Relaxed surfaces of LuHfN2 (R-3m)

Miller indices refer to the conventional cell with roughly a = 3.3 Å, c = 16.2 Å. A slab's termination, or an adsorbate's site, needn't be the most stable one. Unless it was free, the lattice is the bulk crystal's, which may come from another functional.

A (10-14) slab (6 Hf, 6 Lu and 12 N atoms), relaxed in r2SCAN:
24
Lattice="3.2547 0 0 0 6.54 0 0 0 26.8627" pbc="T T F"
N 0 3.41 7.64
Lu 1.627 1.676 7.692
N 0 6.503 7.684
Hf 1.627 4.951 7.807
N 1.627 4.991 9.906
Hf 0 0.059 9.989
N 1.627 1.614 9.967
Lu 0 3.277 10
N 0 0.074 12.259
Hf 1.627 1.646 12.264
N 0 3.224 12.342
Lu 1.627 4.923 12.271
N 1.627 1.696 14.52
Hf 0 3.275 14.599
N 1.627 4.846 14.604
Lu 0 6.537 14.592
Lu 1.627 1.644 16.863
N 0 3.306 16.895
Hf 1.627 4.861 16.874
N 0 6.47 16.957
Hf 0 6.509 19.056
N 1.627 1.51 19.223
Lu 0 3.245 19.171
N 1.627 4.957 19.179

A (10-14) slab with Lu2 beyond the crystal's formula (10 Hf, 12 Lu and 20 N atoms), relaxed in r2SCAN:
42
Lattice="3.2547 0 0 0 13.0801 0 0 0 26.8627" pbc="T T F"
Lu 1.627 1.487 7.615
Lu 1.627 8.297 7.665
N 0 9.906 7.693
N 0 12.975 7.718
Hf 1.627 11.448 7.87
Lu 0 3.353 9.9
N 1.627 11.515 9.948
Hf 0 0.073 10.002
N 1.627 1.609 9.958
N 1.627 5.028 9.999
Hf 0 6.512 9.995
N 1.627 8.131 10.001
Lu 0 9.771 10.029
Hf 1.627 1.656 12.223
N 0 6.62 12.216
N 0 0.078 12.252
N 0 3.219 12.281
Lu 1.627 4.894 12.31
Hf 1.627 8.186 12.268
N 0 9.76 12.345
Lu 1.627 11.46 12.271
N 1.627 8.24 14.517
Lu 0 0.027 14.553
N 1.627 1.701 14.582
Hf 0 3.264 14.64
N 1.627 4.842 14.611
Lu 0 6.541 14.592
Hf 0 9.814 14.595
N 1.627 11.38 14.646
Lu 1.627 8.229 16.833
N 0 3.312 16.905
Hf 1.627 4.847 16.86
N 0 6.486 16.914
N 0 9.869 16.862
Hf 1.627 11.488 16.867
N 0 12.972 16.864
Lu 1.627 1.567 16.963
Hf 0 6.553 18.993
N 1.627 5.025 19.144
Lu 0 3.433 19.248
N 1.627 8.094 19.17
Lu 0 9.703 19.197
